Relaxed surfaces of Hf2Zn2SiGe (Pmn21)

Miller indices refer to the conventional cell with roughly a = 3.9 Å, b = 6.5 Å, c = 7.7 Å. A slab's termination, or an adsorbate's site, needn't be the most stable one. Unless it was free, the lattice is the bulk crystal's, which may come from another functional.

A (001) slab (4 Ge, 8 Hf, 4 Si and 8 Zn atoms), relaxed in r2SCAN with the first 8 atoms held:
24
Lattice="3.8696 0 0 0 6.471 0 0 0 29.33" pbc="T T F"
Hf 1.935 1.555 12.111
Hf 1.935 4.734 13.305
Ge 0 0.209 13.773
Zn 0 2.754 14.036
Zn 1.935 0.543 15.294
Si 1.935 3.043 15.554
Hf 0 4.916 16.009
Hf 0 1.737 17.202
Zn 1.935 0.569 7.366
Si 1.935 3.1 7.795
Hf 0 4.967 8.229
Hf 0 1.788 9.309
Ge 1.935 6.323 9.83
Zn 1.935 3.764 10.14
Zn 0 5.931 11.361
Si 0 3.423 11.636
Ge 1.935 6.268 17.709
Zn 1.935 3.715 17.955
Zn 0 5.944 19.24
Si 0 3.404 19.453
Hf 1.935 1.537 20.005
Hf 1.935 4.737 21.033
Ge 0 0.167 21.626
Zn 0 2.734 21.882

A (001) slab (8 Ge, 16 Hf, 8 Si and 16 Zn atoms), relaxed in r2SCAN with the first 20 atoms held:
48
Lattice="7.5398 0 0 3.5677 6.6423 0 0 0 30.5889" pbc="T T F"
Hf 7.881 2.459 12.111
Hf 5.895 5.78 12.111
Hf 5.056 0.769 13.305
Hf 3.07 4.09 13.305
Ge 0.179 0.107 13.773
Ge 5.733 3.428 13.773
Zn 2.364 1.414 14.036
Zn 7.918 4.735 14.036
Zn 7.013 1.939 15.294
Zn 5.027 5.26 15.294
Si 9.158 3.222 15.554
Si 7.172 6.543 15.554
Hf 4.219 2.523 16.009
Hf 9.773 5.844 16.009
Hf 1.491 0.892 17.202
Hf 7.045 4.213 17.202
Ge 6.368 1.553 17.67
Ge 4.382 4.875 17.67
Zn 4.183 0.247 17.933
Zn 2.197 3.568 17.933
Zn 5.01 5.25 7.483
Si 7.22 6.572 7.836
Si 9.116 3.197 7.919
Hf 4.131 2.609 8.294
Hf 9.807 5.726 8.294
Ge 6.584 1.683 9.087
Hf 1.591 0.856 9.4
Hf 7.061 4.317 9.4
Ge 4.385 4.877 9.994
Zn 4.37 0.359 10.179
Zn 2.19 3.564 10.236
Zn 5.227 2.848 11.257
Zn 10.536 6.578 11.257
Si 2.982 1.749 11.654
Si 8.506 5.121 11.654
Zn 5.092 3.08 19.261
Zn 10.677 6.35 19.261
Si 2.939 1.763 19.528
Si 8.498 5.076 19.528
Hf 7.862 2.447 19.807
Hf 5.881 5.771 19.91
Hf 5.168 0.836 21.035
Hf 3 4.049 21.176
Ge 0.255 0.117 21.668
Ge 5.777 3.49 21.668
Zn 2.565 1.128 21.988
Zn 7.761 5.047 21.988
Zn 8.368 2.75 22.618

A (011) slab (6 Ge, 12 Hf, 6 Si and 12 Zn atoms), relaxed in r2SCAN with the first 15 atoms held:
36
Lattice="3.8696 0 0 0 10.1305 0 0 0 29.0395" pbc="T T F"
Zn 1.935 0.995 11.582
Zn 0 3.376 12.479
Ge 1.935 8.817 12.521
Zn 0 7.433 13.235
Hf 1.935 5.203 13.535
Hf 0 0.29 13.719
Si 1.935 2.392 13.67
Ge 0 6.085 15.331
Hf 1.935 8.224 15.306
Hf 0 3.239 15.402
Zn 1.935 0.992 15.709
Si 0 9.771 16.457
Zn 1.935 5.128 16.561
Ge 1.935 2.82 17.5
Zn 0 7.509 17.458
Zn 0 9.528 7.56
Ge 1.935 4.525 7.663
Zn 0 3.082 7.902
Si 1.935 8.35 8.506
Hf 1.935 1.081 8.62
Hf 0 6.209 8.69
Ge 0 1.98 10.294
Hf 1.935 4.086 10.397
Hf 0 9.218 10.451
Zn 1.935 7.014 10.633
Si 0 5.688 11.446
Zn 0 1.41 18.322
Hf 1.935 9.359 18.513
Hf 0 4.453 18.601
Si 1.935 6.538 18.668
Hf 1.935 2.292 20.31
Hf 0 7.327 20.339
Ge 0 0.125 20.546
Zn 1.935 5.295 20.895
Si 0 3.962 21.252
Zn 1.935 8.937 21.478

A (120) slab (10 Ge, 20 Hf, 10 Si and 20 Zn atoms), relaxed in r2SCAN:
60
Lattice="7.7945 0 0 0 10.0881 0 0 0 26.49" pbc="T T F"
Ge 6.814 7.602 7.383
Si 4.876 2.566 7.466
Hf 6.346 4.926 7.946
Hf 5.356 10.006 7.927
Zn 7.364 2.001 7.994
Zn 4.323 6.959 8.044
Zn 0.467 9.558 8.138
Zn 3.415 4.445 8.242
Ge 2.878 8.923 8.643
Si 0.998 3.882 8.747
Hf 2.668 1.606 8.825
Hf 1.231 6.616 8.851
Ge 6.861 0.437 10.085
Si 4.841 5.476 10.079
Hf 5.267 2.777 10.238
Hf 6.419 7.779 10.251
Zn 7.284 4.997 10.554
Zn 4.389 9.957 10.555
Zn 0.603 2.262 10.837
Zn 3.315 7.259 10.887
Hf 2.564 4.453 11.234
Hf 1.335 9.451 11.288
Ge 2.963 1.705 11.527
Si 0.949 6.77 11.498
Ge 6.902 3.406 12.49
Si 4.793 8.444 12.485
Hf 5.236 5.763 12.735
Hf 6.442 0.679 12.788
Zn 7.184 7.992 13.001
Zn 4.522 2.895 13.069
Zn 0.625 5.131 13.421
Zn 3.287 0.034 13.489
Hf 2.545 7.347 13.701
Hf 1.339 2.263 13.755
Ge 3.005 4.62 14
Si 0.896 9.67 14.005
Si 4.846 1.256 14.992
Ge 6.86 6.322 14.963
Hf 5.232 8.663 15.202
Hf 6.461 3.573 15.256
Zn 7.212 0.767 15.603
Zn 4.5 5.764 15.653
Zn 3.387 3.029 15.936
Zn 0.492 8.157 15.935
Hf 2.522 0.247 16.238
Hf 1.37 5.249 16.252
Si 0.944 2.55 16.411
Ge 2.964 7.589 16.405
Hf 5.129 1.41 17.639
Si 4.895 4.144 17.743
Hf 6.566 6.42 17.665
Ge 6.775 9.191 17.847
Zn 7.312 3.581 18.248
Zn 0.426 1.067 18.446
Zn 4.365 8.556 18.352
Hf 2.449 3.1 18.544
Zn 3.467 6.025 18.496
Hf 1.459 8.109 18.563
Si 0.979 5.46 19.024
Ge 2.917 0.424 19.107

A (103) slab (10 Ge, 20 Hf, 10 Si and 20 Zn atoms), relaxed in r2SCAN with the first 16 atoms held:
60
Lattice="6.471 0 0 0 13.9829 0 0 0 24.6189" pbc="T T F"
Hf 1.737 0.376 10.648
Hf 4.734 7.367 10.648
Hf 1.555 3.489 11.814
Hf 4.916 10.481 11.814
Ge 0.209 6.022 12.115
Ge 6.262 13.013 12.115
Zn 5.928 1.485 12.3
Zn 2.754 6.168 12.333
Zn 0.543 8.476 12.3
Zn 3.717 13.16 12.333
Si 3.429 1.629 12.515
Si 3.043 8.621 12.515
Hf 4.734 4.155 12.805
Hf 1.737 11.146 12.805
Hf 1.555 0.277 13.971
Hf 4.916 7.268 13.971
Zn 0.539 1.018 7.739
Ge 6.325 5.485 7.733
Zn 5.932 8.01 7.739
Ge 0.146 12.476 7.733
Hf 4.945 3.061 7.81
Zn 3.676 5.621 7.839
Hf 1.526 10.053 7.81
Zn 2.795 12.612 7.839
Si 3.034 1.163 8.104
Si 3.437 8.155 8.104
Hf 1.714 3.544 8.522
Hf 4.757 10.536 8.522
Hf 1.564 6.73 9.569
Hf 4.907 13.722 9.569
Ge 6.292 2.198 9.98
Ge 0.179 9.189 9.98
Zn 5.934 4.715 10.106
Zn 0.537 11.706 10.106
Zn 3.686 2.36 10.216
Zn 2.785 9.351 10.216
Si 3.445 4.835 10.302
Si 3.026 11.826 10.302
Ge 0.216 2.807 14.343
Ge 6.255 9.798 14.343
Zn 0.468 5.317 14.45
Zn 6.003 12.308 14.45
Zn 2.747 2.944 14.479
Zn 3.724 9.936 14.479
Si 3.056 5.43 14.632
Si 3.415 12.422 14.632
Hf 4.744 0.897 15.041
Hf 1.727 7.889 15.041
Hf 4.884 4.102 16.101
Hf 1.587 11.093 16.101
Ge 6.271 6.486 16.634
Ge 0.2 13.477 16.634
Si 3.069 2.164 16.785
Hf 1.751 4.561 16.794
Zn 3.734 6.662 16.785
Si 3.402 9.156 16.785
Hf 4.72 11.552 16.794
Zn 2.737 13.653 16.785
Zn 0.437 2.055 16.872
Zn 6.034 9.047 16.872

A (112) slab (10 Ge, 20 Hf, 10 Si and 20 Zn atoms), relaxed in r2SCAN with the first 19 atoms held:
60
Lattice="7.5398 0 0 -3.5677 10.2408 0 0 0 26.4221" pbc="T T F"
Si 3.604 9.642 11.172
Ge 4.382 2.094 11.275
Zn 2.364 7.505 11.339
Si 0.956 3.316 12.587
Zn -0.527 8.123 12.556
Ge -1.807 5.999 12.702
Hf 3.07 5.213 12.902
Hf 5.059 0.013 12.995
Zn 0.211 0.988 12.979
Zn 3.101 2.287 13.395
Hf 5.895 3.209 13.414
Hf 4.219 8.288 13.463
Si 1.618 7.488 13.7
Ge -1.172 10.181 13.803
Zn 0.378 5.351 13.867
Si 6.51 1.162 15.115
Zn 5.027 5.968 15.083
Ge 3.747 3.845 15.23
Hf 1.084 3.059 15.43
Ge 5.475 0.055 7.468
Si -2.626 7.676 7.547
Zn -0.575 1.995 7.592
Zn 3.996 5.291 7.669
Zn -0.361 6.567 7.951
Hf -0.587 9.414 8.038
Hf 1.415 4.286 8.127
Si 1.67 1.538 8.387
Hf 2.276 7.473 8.418
Ge -1.299 4.251 8.5
Hf 4.184 2.386 8.558
Zn -3.361 9.744 8.662
Zn 1.475 10.222 9.993
Si 2.944 5.413 10.082
Ge 0.149 8.054 10.175
Hf -2.513 7.376 10.332
Hf -0.515 2.181 10.483
Zn 2.15 3.074 10.459
Zn 5.14 4.456 10.793
Hf 2.23 0.209 10.946
Hf 0.318 5.343 10.879
Hf -0.481 8.115 15.528
Zn 2.174 9.063 15.542
Hf 3.935 1.051 15.92
Zn 1.201 0.248 15.964
Hf 2.256 6.13 16.047
Si -0.351 5.408 16.207
Ge 4.374 8.098 16.313
Zn 5.938 3.243 16.371
Hf 6.671 0.844 17.805
Zn 3.156 3.74 17.794
Si 1.082 9.223 17.792
Hf 5.077 5.967 17.971
Ge 1.66 1.714 18.186
Zn 0.153 6.946 18.3
Hf -1.581 9.194 18.274
Hf 0.326 4.111 18.359
Zn 3.311 8.254 18.742
Zn 3.988 1.168 18.809
Si 5.394 3.153 18.783
Ge 2.402 5.831 18.943

A (012) slab (8 Ge, 16 Hf, 8 Si and 16 Zn atoms), relaxed in r2SCAN with the first 18 atoms held:
48
Lattice="3.8696 0 0 0 15.1079 0 0 0 28.705" pbc="T T F"
Zn 0 0.73 12.105
Hf 0 7.049 12.195
Zn 1.935 9.215 12.666
Zn 0 11.758 12.728
Hf 1.935 13.831 13.123
Zn 1.935 5.029 13.224
Hf 1.935 2.159 13.799
Si 1.935 11.222 14.177
Ge 1.935 7.345 14.313
Si 0 3.999 14.376
Ge 0 0.149 14.528
Hf 0 9.254 14.915
Zn 0 6.273 15.444
Hf 0 12.592 15.533
Zn 1.935 14.758 16.004
Zn 0 2.194 16.066
Hf 1.935 4.267 16.462
Zn 1.935 10.572 16.563
Si 1.935 15.084 7.69
Ge 1.935 11.276 7.806
Hf 0 13.23 8.241
Zn 0 9.984 8.521
Hf 0 1.489 8.877
Zn 1.935 3.766 9.082
Zn 0 6.157 9.311
Hf 1.935 8.276 9.812
Zn 1.935 14.61 10.03
Hf 1.935 11.678 10.533
Si 1.935 5.644 10.777
Ge 1.935 1.902 10.912
Si 0 13.537 11.042
Ge 0 9.685 11.112
Hf 0 3.741 11.553
Hf 1.935 7.662 17.171
Si 1.935 1.69 17.532
Si 0 9.485 17.74
Ge 1.935 12.905 17.674
Ge 0 5.698 17.981
Hf 0 14.843 18.147
Zn 0 11.801 18.709
Hf 0 2.977 18.866
Zn 1.935 4.959 19.479
Zn 0 7.717 19.567
Hf 1.935 9.881 19.764
Zn 1.935 1.228 20.036
Hf 1.935 13.285 20.499
Si 0 0.087 20.807
Ge 0 11.38 21.114

A (102) slab (8 Ge, 16 Hf, 8 Si and 16 Zn atoms), relaxed in r2SCAN with the first 18 atoms held:
48
Lattice="6.471 0 0 0 10.9841 0 0 0 25.8656" pbc="T T F"
Zn 5.928 5.98 11.318
Hf 4.734 8.697 11.289
Si 3.429 6.164 11.501
Ge 6.262 3.537 11.619
Hf 4.916 0.995 11.821
Zn 3.717 3.724 11.804
Hf 1.737 1.842 12.662
Zn 0.543 10.109 12.691
Si 3.043 10.293 12.874
Ge 0.209 7.666 12.992
Hf 1.555 5.124 13.194
Zn 2.754 7.852 13.177
Hf 4.734 5.97 14.035
Zn 5.928 3.254 14.064
Si 3.429 3.438 14.247
Ge 6.262 0.811 14.365
Zn 3.717 0.997 14.55
Hf 4.916 9.252 14.567
Ge 0.218 2.297 7.602
Zn 2.769 2.409 7.685
Hf 1.514 10.823 7.985
Zn 5.925 8.756 8.288
Hf 4.775 0.42 8.583
Si 3.43 8.987 8.652
Ge 6.294 6.285 8.823
Zn 3.693 6.42 8.918
Hf 4.951 3.784 9.148
Hf 1.715 4.513 9.88
Zn 0.56 1.799 9.994
Si 3.043 2.01 10.122
Ge 0.169 10.317 10.27
Hf 1.555 7.838 10.36
Zn 2.777 10.551 10.481
Zn 0.469 7.447 15.418
Hf 1.728 10.097 15.497
Si 3.061 7.609 15.584
Ge 0.195 4.965 15.763
Zn 2.723 5.172 15.833
Hf 1.59 2.459 16
Hf 4.689 3.154 16.709
Zn 6.019 0.607 17.023
Si 3.43 0.669 16.964
Hf 4.858 6.536 17.285
Ge 6.266 8.993 17.322
Zn 3.725 9.204 17.465
Hf 1.748 7.105 17.862
Si 2.973 4.657 18.163
Zn 0.451 4.593 18.266
